Relaxed structures from a DFT study of the aqueous equilibrium [Cu(H2O)6]²⁺ + C2H6O2 ⇌ [Cu(C2H6O2)(H2O)5]²⁺ + H2O; ligand, in any protonation state: ethylene glycol

They can include metastable forms and fragments. Learned potentials proposed many of the starting structures.

A dissolved species (2 C, 1 Cu, 16 H and 7 O atoms, charge +2, doublet), relaxed in B3LYP-D4 in a continuum of water:
26
pbc="F F F"
Cu -0.577 -0.789 -0.602
O 1.575 -0.204 0.122
C 2.019 1.129 0.401
C 1.43 1.709 1.67
O -0.004 1.788 1.561
H 3.117 1.152 0.485
H 1.726 1.734 -0.469
H 1.848 2.717 1.822
H 1.695 1.083 2.539
O -1.134 -0.648 1.332
O -1.073 1.158 -0.882
O 0.139 -0.968 -2.484
O -0.141 -2.749 -0.302
O -2.657 -1.401 -1.372
H 1.901 -0.805 0.81
H -0.352 2.39 2.237
H -0.796 0.234 1.64
H -2.1 -0.62 1.44
H -0.753 1.673 -0.102
H -0.639 1.547 -1.659
H -0.499 -0.701 -3.169
H 0.933 -0.428 -2.639
H 0.06 -2.959 0.625
H 0.625 -3.057 -0.816
H -2.989 -2.234 -1.002
H -3.354 -0.751 -1.186

A dissolved species (2 C, 1 Cu, 14 H and 6 O atoms, charge +2, doublet), relaxed in B3LYP-D4 in a continuum of water:
23
pbc="F F F"
Cu 0.655 1.293 -0.096
O -0.274 -0.482 -1.124
C -0.328 -1.802 -0.562
C -1.293 -1.925 0.599
O -0.878 -1.08 1.689
H 0.695 -2.037 -0.239
H -0.623 -2.524 -1.34
H -2.312 -1.641 0.285
H -1.306 -2.976 0.93
O 2.362 1.282 -1.15
O -0.027 2.709 -1.328
O 1.489 0.235 1.384
O -0.928 1.548 1.105
H 2.261 -0.283 1.098
H 3.171 1.298 -0.609
H 0.375 2.69 -2.214
H -1.716 1.903 0.661
H -1.3 -1.373 2.511
H -1.168 0.638 1.42
H -1.127 -0.269 -1.537
H 0.821 -0.419 1.705
H -0.99 2.72 -1.469
H 2.444 0.495 -1.718

A dissolved species (2 C, 1 Cu, 16 H and 7 O atoms, charge +2, doublet), relaxed in B3LYP-D4 in a continuum of water:
26
pbc="F F F"
Cu 1.109 0.162 0.287
O -0.543 0.787 -1.269
C -1.665 -0.017 -1.651
C -2.72 -0.13 -0.571
O -2.165 -0.761 0.599
H -1.259 -1.008 -1.896
H -2.137 0.397 -2.557
H -3.556 -0.735 -0.958
H -3.103 0.868 -0.299
O 0.377 -1.725 0.367
O 1.85 2.05 0.259
O -0.202 0.728 1.715
O 2.33 -0.282 -1.266
O 2.774 -0.444 1.746
H -0.829 1.706 -1.144
H -2.879 -1.074 1.175
H 0.571 -2.238 -0.435
H -0.608 -1.665 0.423
H 1.212 2.716 0.568
H 2.133 2.343 -0.623
H 0.046 0.412 2.6
H -1.053 0.27 1.487
H 1.838 -0.423 -2.093
H 2.859 -1.088 -1.134
H 3.107 0.284 2.294
H 2.513 -1.132 2.379

A dissolved species (2 C, 1 Cu, 16 H and 7 O atoms, charge +2, doublet), relaxed in B3LYP-D4 in a continuum of water:
26
pbc="F F F"
Cu 0.071 0.637 0.949
O 0.064 -0.182 -2.361
C -0.097 -1.611 -2.272
C -0.856 -1.975 -1.013
O -0.186 -1.583 0.191
H -0.666 -1.975 -3.142
H 0.897 -2.09 -2.275
H -1.027 -3.063 -1.014
H -1.833 -1.471 -0.995
O 0.489 2.751 1.758
O 1.576 0.848 -0.375
O 1.294 -0.112 2.387
O -1.477 0.474 2.236
O -1.246 1.276 -0.46
H 0.299 0.067 -3.268
H 0.644 -2.079 0.273
H -0.296 3.218 2.085
H 0.877 3.351 1.101
H 1.239 0.447 -1.219
H 2.365 0.339 -0.125
H 1.718 -0.951 2.137
H 2.023 0.491 2.616
H -2.32 0.287 1.791
H -1.361 -0.234 2.893
H -0.972 0.898 -1.33
H -1.22 2.242 -0.565

A dissolved species (2 C, 1 Cu, 14 H and 6 O atoms, charge +2, doublet), relaxed in B3LYP-D4 in a continuum of water:
23
pbc="F F F"
Cu 0.666 1.291 -0.091
O -0.282 -0.478 -1.116
C -0.338 -1.799 -0.556
C -1.297 -1.921 0.61
O -0.875 -1.078 1.699
H 0.687 -2.037 -0.238
H -0.639 -2.519 -1.332
H -2.317 -1.633 0.301
H -1.312 -2.971 0.94
O 2.378 1.31 -1.13
O -0.028 2.697 -1.33
O 1.497 0.224 1.384
O -0.914 1.551 1.112
H 2.264 -0.302 1.099
H 3.179 1.133 -0.606
H 0.396 2.702 -2.206
H -1.703 1.909 0.671
H -1.297 -1.369 2.523
H -1.157 0.642 1.43
H -1.137 -0.26 -1.521
H 0.824 -0.425 1.708
H -0.986 2.674 -1.496
H 2.389 0.658 -1.853

A dissolved species (2 C, 1 Cu, 14 H and 6 O atoms, charge +2, doublet), relaxed in B3LYP-D4 in a continuum of water:
23
pbc="F F F"
Cu 0.649 1.288 -0.104
O -0.28 -0.486 -1.13
C -0.334 -1.807 -0.57
C -1.297 -1.932 0.592
O -0.882 -1.088 1.683
H 0.691 -2.041 -0.248
H -0.629 -2.528 -1.348
H -2.317 -1.649 0.279
H -1.309 -2.983 0.921
O 2.351 1.257 -1.168
O -0.024 2.709 -1.334
O 1.483 0.228 1.374
O -0.932 1.544 1.098
H 2.258 -0.285 1.088
H 3.136 1.546 -0.672
H 0.371 2.675 -2.223
H -1.723 1.899 0.659
H -1.306 -1.381 2.504
H -1.172 0.634 1.415
H -1.133 -0.272 -1.542
H 0.819 -0.429 1.696
H -0.987 2.732 -1.469
H 2.566 0.367 -1.5

A dissolved species with 12 outer waters (2 C, 1 Cu, 40 H and 19 O atoms, charge +2, doublet), relaxed in B3LYP-D4 in a continuum of water:
62
pbc="F F F"
Cu 0.61 -0.288 -0.473
O -1.044 0.814 -1.789
C -2.293 0.286 -2.225
C -3.276 0.044 -1.095
O -2.746 -0.904 -0.162
H -2.071 -0.66 -2.741
H -2.766 0.968 -2.952
H -4.216 -0.337 -1.526
H -3.494 0.993 -0.574
O -0.323 -2.057 -0.805
O 1.365 1.561 -0.148
O -0.559 -0.194 1.152
O 1.784 -0.544 -2.107
O 2.316 -1.266 1.011
H -1.171 1.674 -1.326
H -3.48 -1.281 0.387
H -0.205 -2.348 -1.744
H -1.284 -1.883 -0.672
H 0.595 2.206 -0.126
H 1.93 1.844 -0.918
H -0.434 0.498 1.861
H -1.503 -0.26 0.858
H 1.321 -1.141 -2.747
H 2.594 -1.06 -1.837
H 2.591 -0.488 1.543
H 1.784 -1.818 1.621
O 3.707 -2.113 -1.113
H 3.353 -1.9 -0.212
H 4.653 -1.899 -1.099
O -0.808 3.062 -0.251
H -0.717 3.971 -0.624
H -1.233 3.151 0.639
O -0.552 5.58 -1.338
H 0.322 5.97 -1.178
H -0.633 5.56 -2.305
O 0.508 -2.603 -3.301
H 0.071 -2.799 -4.143
H 1.231 -3.274 -3.176
O 2.626 -4.15 -2.656
H 3.061 -3.51 -2.046
H 2.411 -4.919 -2.108
O 2.596 1.232 2.248
H 2.273 1.533 1.365
H 3.379 1.765 2.45
O -1.808 3.194 2.283
H -2.692 2.809 2.383
H -1.196 2.552 2.715
O 2.84 2.016 -2.347
H 2.526 1.128 -2.618
H 2.435 2.634 -2.974
O -4.772 -1.919 1.315
H -4.753 -1.617 2.238
H -4.747 -2.887 1.376
O 0.012 1.371 3.231
H 0.976 1.435 3.041
H -0.073 0.673 3.928
O 0.309 -2.328 2.675
H -0.107 -3.191 2.531
H -0.171 -1.696 2.092
O -0.098 -0.779 4.943
H 0.008 -1.451 4.23
H -0.961 -0.967 5.343

A dissolved species (1 Cu, 12 H and 6 O atoms, charge +2, doublet), relaxed in B3LYP-D4 in a continuum of water:
19
pbc="F F F"
Cu 0.009 0.065 -0.04
O -1.711 0.682 1.374
O 1.721 -0.537 -1.464
O -0.168 1.856 -0.97
O -1.298 -0.704 -1.384
O 0.19 -1.713 0.911
O 1.309 0.92 1.257
H -2.367 1.271 0.97
H -2.228 -0.053 1.741
H 2.344 -1.179 -1.089
H 2.274 0.208 -1.748
H -0.337 1.781 -1.925
H 0.619 2.419 -0.882
H -2.132 -1.004 -0.982
H -0.947 -1.472 -1.867
H 0.179 -1.633 1.881
H -0.516 -2.345 0.692
H 2.127 0.408 1.379
H 0.933 1.029 2.148

A dissolved species (1 Cu, 10 H and 5 O atoms, charge +2, doublet), relaxed in B3LYP-D4 in a continuum of water:
16
pbc="F F F"
Cu 0.341 0.184 -0.215
O 0.761 1.773 0.927
O 1.735 -0.851 0.785
O -1.487 -0.433 0.894
O -0.651 1.416 -1.454
O 0.324 -1.237 -1.619
H 0.486 -2.144 -1.306
H -0.631 1.162 -2.393
H -1.381 -0.469 1.858
H 1.603 -1.816 0.798
H 0.836 1.593 1.88
H -1.594 1.5 -1.226
H 0.123 2.503 0.844
H -0.503 -1.278 -2.131
H 1.857 -0.591 1.714
H -1.819 -1.311 0.645

A dissolved species (1 Cu, 12 H and 6 O atoms, charge +2, doublet), relaxed in B3LYP-D4 in a continuum of water:
19
pbc="F F F"
Cu -0.026 -0.116 -0.065
O -2.04 -0.829 -0.934
O -0.334 1.749 -0.804
O 0.313 -2.005 0.584
O 0.852 -0.615 -1.82
O -0.976 0.348 1.658
O 2.012 0.515 0.813
H -2.821 -0.387 -0.567
H 1.966 1.219 1.479
H -0.499 -2.469 0.851
H -0.607 -0.102 2.437
H -1.269 2.018 -0.794
H 1.554 -1.281 -1.728
H 0.143 2.44 -0.313
H 2.64 0.841 0.15
H -0.953 1.298 1.866
H 1.26 0.14 -2.275
H 0.905 -2.044 1.355
H -2.119 -0.72 -1.894

A dissolved species (1 Cu, 8 H and 4 O atoms, charge +2, doublet), relaxed in B3LYP-D4 in a continuum of water:
13
pbc="F F F"
Cu -0.064 -0.052 0.113
O 0.766 -1.809 -0.225
O -1.669 -0.613 -0.885
O -0.933 1.673 0.513
O 1.416 0.412 1.332
H 0.618 -2.195 -1.107
H 1.528 1.35 1.567
H -2.085 0.06 -1.453
H -0.345 2.443 0.611
H -1.652 1.957 -0.079
H -1.602 -1.419 -1.426
H 2.302 0.088 1.091
H 1.72 -1.896 -0.051

A dissolved species with 12 outer waters (1 Cu, 36 H and 18 O atoms, charge +2, doublet), relaxed in B3LYP-D4 in a continuum of water:
55
pbc="F F F"
Cu -0.422 -0.554 -0.317
O -2.672 -1.07 -1.303
O -0.53 1.287 -1.154
O -0.33 -2.463 0.413
O 0.429 -1.302 -1.988
O -1.484 0.027 1.277
O 1.685 -0.181 0.641
H -3.247 -0.989 -0.526
H 2.036 0.725 0.796
H -0.95 -3.038 -0.119
H -1.403 -0.617 2.022
H -1.425 1.464 -1.547
H 1.357 -1.589 -1.78
H -0.267 2.075 -0.605
H 2.327 -0.637 0.057
H -1.308 0.925 1.668
H 0.529 -0.617 -2.693
H -0.622 -2.498 1.358
H -2.856 -0.26 -1.833
O -0.875 -1.958 3
H -1.292 -2.389 3.761
H 0.018 -1.619 3.289
O -1.747 1.395 -5.005
H -0.833 1.266 -4.657
H -1.728 2.251 -5.46
O 2.491 2.338 1.438
H 2.211 2.245 2.382
H 3.409 2.648 1.448
O 0.294 3.379 0.293
H 1.197 3.154 0.633
H 0.351 4.258 -0.111
O -2.84 1.381 -2.525
H -3.587 1.987 -2.41
H -2.549 1.458 -3.472
O 1.251 1.854 3.831
H 0.362 2.108 3.482
H 1.371 2.353 4.653
O -1.959 -3.72 -1.28
H -2.677 -4.27 -0.932
H -2.372 -2.852 -1.487
O 2.916 -1.921 -1.138
H 3.701 -2.056 -1.689
H 2.79 -2.745 -0.6
O 1.549 -0.886 3.327
H 1.669 -0.754 2.358
H 1.451 0.033 3.662
O 0.6 0.894 -3.638
H 0.364 1.308 -2.777
H 1.48 1.23 -3.867
O -1.038 2.415 2.428
H -1.823 2.884 2.751
H -0.671 2.956 1.686
O 2.052 -3.937 0.432
H 1.202 -3.446 0.495
H 2.412 -3.934 1.332

A dissolved species with 12 outer waters (2 C, 30 H and 14 O atoms, singlet), relaxed in B3LYP-D4 in a continuum of water:
46
pbc="F F F"
O 0.822 0.018 1.458
C 0.508 -1.088 2.308
C -0.986 -1.293 2.443
O -1.583 -1.681 1.2
H 0.978 -2 1.905
H 0.924 -0.907 3.314
H -1.463 -0.366 2.799
H -1.165 -2.08 3.196
H 1.381 -0.313 0.699
H -2.339 -1.069 1.009
O 3.885 2.721 0.275
H 3.185 2.638 0.975
H 3.919 3.666 0.066
O 1.175 2.138 -3.403
H 1.288 1.913 -4.339
H 0.409 1.593 -3.099
O -1.32 -4.23 -1.962
H -1.669 -4.343 -1.042
H -2.104 -4.23 -2.532
O 3.27 1.117 -1.897
H 2.551 1.531 -2.43
H 3.457 1.745 -1.16
O -1.085 1.633 0.248
H -1.014 1.404 -0.709
H -0.444 1.027 0.695
O -0.909 0.7 -2.357
H -1.749 0.696 -2.84
H -0.752 -0.241 -2.073
O -0.37 -1.72 -1.315
H -0.684 -2.587 -1.668
H -0.737 -1.679 -0.4
O 2.196 -1.012 -0.571
H 2.557 -0.264 -1.113
H 1.377 -1.318 -1.021
O -0.075 4.032 1.076
H -0.702 4.42 1.704
H -0.524 3.22 0.73
O -2.065 -4.314 0.681
H -2.992 -4.512 0.879
H -1.945 -3.361 0.922
O 1.943 2.438 2.179
H 1.247 3.066 1.875
H 1.555 1.549 2.003
O -3.402 0.272 0.776
H -2.643 0.873 0.566
H -3.904 0.197 -0.05

A dissolved species (2 C, 1 Cu, 14 H and 6 O atoms, charge +2, doublet), relaxed in B3LYP-D4 in a continuum of water:
23
pbc="F F F"
Cu 1.142 -0.235 0.839
O -1.956 -0.913 -0.225
C -2.16 0.252 -1.048
C -0.836 0.76 -1.58
O 0.074 1.176 -0.55
H -2.662 1.034 -0.453
H -2.803 -0.006 -1.904
H -1.034 1.601 -2.263
H -0.317 -0.03 -2.141
O 2.892 -0.21 -0.141
O -0.51 -0.301 1.974
O 1.904 1.096 2.114
O 0.568 -1.905 -0.097
H -2.794 -1.39 -0.117
H -0.286 1.951 -0.089
H 2.83 0.244 -0.999
H 3.251 -1.093 -0.34
H -0.5 -0.999 2.651
H -1.245 -0.53 1.347
H 1.242 1.662 2.549
H 2.566 1.696 1.73
H 1.027 -2.052 -0.942
H -0.392 -1.81 -0.315

A dissolved species (2 C, 1 Cu, 16 H and 7 O atoms, charge +2, doublet), relaxed in B3LYP-D4 in a continuum of water:
26
pbc="F F F"
Cu 0.189 0.244 -1.034
O 0.46 -1.306 2.008
C -0.658 -0.708 2.692
C -0.93 0.674 2.135
O -1.278 0.671 0.746
H -1.544 -1.354 2.575
H -0.429 -0.615 3.766
H -1.738 1.133 2.727
H -0.035 1.306 2.224
O 1.599 -0.109 -2.817
O -0.074 -1.711 -0.607
O 0.363 2.238 -1.331
O -1.424 0.174 -2.264
O 1.777 0.3 0.227
H 0.806 -2.049 2.527
H -2.128 0.221 0.624
H 1.241 -0.688 -3.509
H 2.447 -0.51 -2.572
H 0.582 -2.282 -1.041
H 0.086 -1.797 0.369
H -0.451 2.724 -1.117
H 0.575 2.473 -2.251
H -1.633 -0.726 -2.568
H -1.33 0.709 -3.071
H 1.549 -0.214 1.038
H 1.981 1.202 0.524

A dissolved species with 12 outer waters (2 C, 1 Cu, 40 H and 19 O atoms, charge +2, doublet), relaxed in B3LYP-D4 in a continuum of water:
62
pbc="F F F"
Cu 0.627 -0.099 -0.321
O -1.548 -0.154 2.354
C -1.897 -1.54 2.431
C -0.724 -2.406 2.022
O -0.321 -2.208 0.665
H -2.764 -1.742 1.778
H -2.178 -1.8 3.466
H 0.154 -2.175 2.643
H -0.996 -3.462 2.188
O 0.915 0.667 1.532
O 2.501 -0.831 -0.386
O 0.135 -0.967 -2.072
O -1.251 0.661 -0.155
O 1.412 1.89 -1.302
H -2.294 0.395 2.725
H -1.061 -2.411 0.047
H 1.791 0.477 1.931
H 0.199 0.359 2.131
H 3.043 -0.453 0.357
H 2.473 -1.816 -0.253
H 0.775 -1.679 -2.375
H -0.73 -1.441 -1.966
H -1.167 1.654 -0.139
H -1.495 0.396 0.779
H 1.44 1.716 -2.27
H 0.672 2.518 -1.155
O 3.583 -0.621 -2.992
H 2.919 -0.056 -3.437
H 3.324 -0.577 -2.048
O -3.713 -0.178 -1.068
H -2.85 0.252 -0.862
H -4.03 0.247 -1.879
O 1.95 -3.438 -0.162
H 1.074 -3.164 0.211
H 2.347 -4.053 0.472
O -3.675 1.224 3.177
H -4.299 0.978 2.446
H -3.558 2.183 3.102
O -5.281 0.328 1.167
H -4.76 0.172 0.343
H -6.011 0.906 0.9
O -2.105 -2.366 -1.418
H -2.847 -1.718 -1.362
H -2.432 -3.124 -1.925
O 3.241 2.874 0.438
H 2.698 2.536 -0.319
H 3.929 3.436 0.05
O 1.318 0.864 -3.842
H 0.944 1.236 -4.655
H 0.655 0.233 -3.492
O 1.058 4.102 1.675
H 1.885 3.709 1.308
H 0.92 3.648 2.52
O 3.616 0.485 1.666
H 4.426 0.314 2.169
H 3.686 1.4 1.292
O -0.712 3.28 -0.209
H -1.299 3.998 -0.488
H -0.149 3.635 0.53
O 1.841 -2.84 -2.901
H 2.012 -3.242 -2.024
H 2.585 -2.212 -3.042
